Relaxed crystal structures

YbI2 (P63mc), relaxed in r2SCAN+rVV10:
{"group": "P6_3mc", "cell": {"a": 4.403, "c": 14.012}, "sites": [["Yb", "2b", "1/3", "2/3", 0], ["I", "2a", 0, 0, 0.1276], ["I", "2b", "1/3", "2/3", 0.3725]]}

ZnBr2 (P63mc), relaxed in r2SCAN+rVV10:
{"group": "P6_3mc", "cell": {"a": 3.729, "c": 12.416}, "sites": [["Zn", "2b", "1/3", "2/3", 0], ["Br", "2a", 0, 0, 0.1188], ["Br", "2b", "1/3", "2/3", 0.3812]]}

CdBrCl (P63mc), relaxed in r2SCAN+rVV10:
{"group": "P6_3mc", "cell": {"a": 3.909, "c": 12.105}, "sites": [["Cd", "2b", "1/3", "2/3", 0], ["Cl", "2a", 0, 0, 0.1162], ["Br", "2b", "1/3", "2/3", 0.3684]]}

YbCl2 (P63mc), relaxed in r2SCAN+rVV10:
{"group": "P6_3mc", "cell": {"a": 4.028, "c": 11.458}, "sites": [["Yb", "2b", "1/3", "2/3", 0], ["Cl", "2a", 0, 0, 0.1243], ["Cl", "2b", "1/3", "2/3", 0.3748]]}

LuSCl (P63mc), relaxed in r2SCAN+rVV10:
{"group": "P6_3mc", "cell": {"a": 3.872, "c": 11.812}, "sites": [["Lu", "2b", "1/3", "2/3", 0], ["S", "2a", 0, 0, 0.1069], ["Cl", "2b", "1/3", "2/3", 0.3646]]}

PbCl2 (P63mc), relaxed in r2SCAN+rVV10:
{"group": "P6_3mc", "cell": {"a": 4.794, "c": 8.445}, "sites": [["Pb", "2b", "1/3", "2/3", 0], ["Cl", "2a", 0, 0, 0.107], ["Cl", "2b", "1/3", "2/3", 0.3443]]}

SrCl2 (P63mc), relaxed in r2SCAN+rVV10:
{"group": "P6_3mc", "cell": {"a": 4.699, "c": 8.917}, "sites": [["Sr", "2b", "1/3", "2/3", 0], ["Cl", "2a", 0, 0, 0.114], ["Cl", "2b", "1/3", "2/3", 0.3534]]}

MgI2 (P63mc), relaxed in r2SCAN+rVV10:
{"group": "P6_3mc", "cell": {"a": 4.154, "c": 13.776}, "sites": [["Mg", "2b", "1/3", "2/3", 0], ["I", "2a", 0, 0, 0.1212], ["I", "2b", "1/3", "2/3", 0.3789]]}
